Relaxed crystal structures

Rb5GdO4 (P21/m), relaxed in r2SCAN:
{"group": "P2_1/m", "cell": {"a": 6.697, "b": 9.233, "c": 7.824, "beta": 107.04}, "sites": [["Rb", "2e", 0.1421, 0.25, 0.2807], ["Rb", "4f", 0.2889, 0.5687, 0.5616], ["Rb", "4f", 0.287, 0.5645, 0.0815], ["Gd", "2e", 0.2165, 0.25, 0.8009], ["O", "2e", 0.4143, 0.25, 0.6224], ["O", "2e", 0.426, 0.25, 0.0765], ["O", "4f", 0.034, 0.0502, 0.7545]]}

Rb5GdO4 (I-4m2), relaxed in r2SCAN:
{"group": "I-4m2", "cell": {"a": 9.104, "c": 6.627}, "sites": [["Rb", "2a", 0, 0, 0], ["Rb", "8h", 0.2909, 0.7909, 0.25], ["Gd", "2c", 0, 0.5, 0.25], ["O", "8i", 0.2987, 0, 0.93]]}
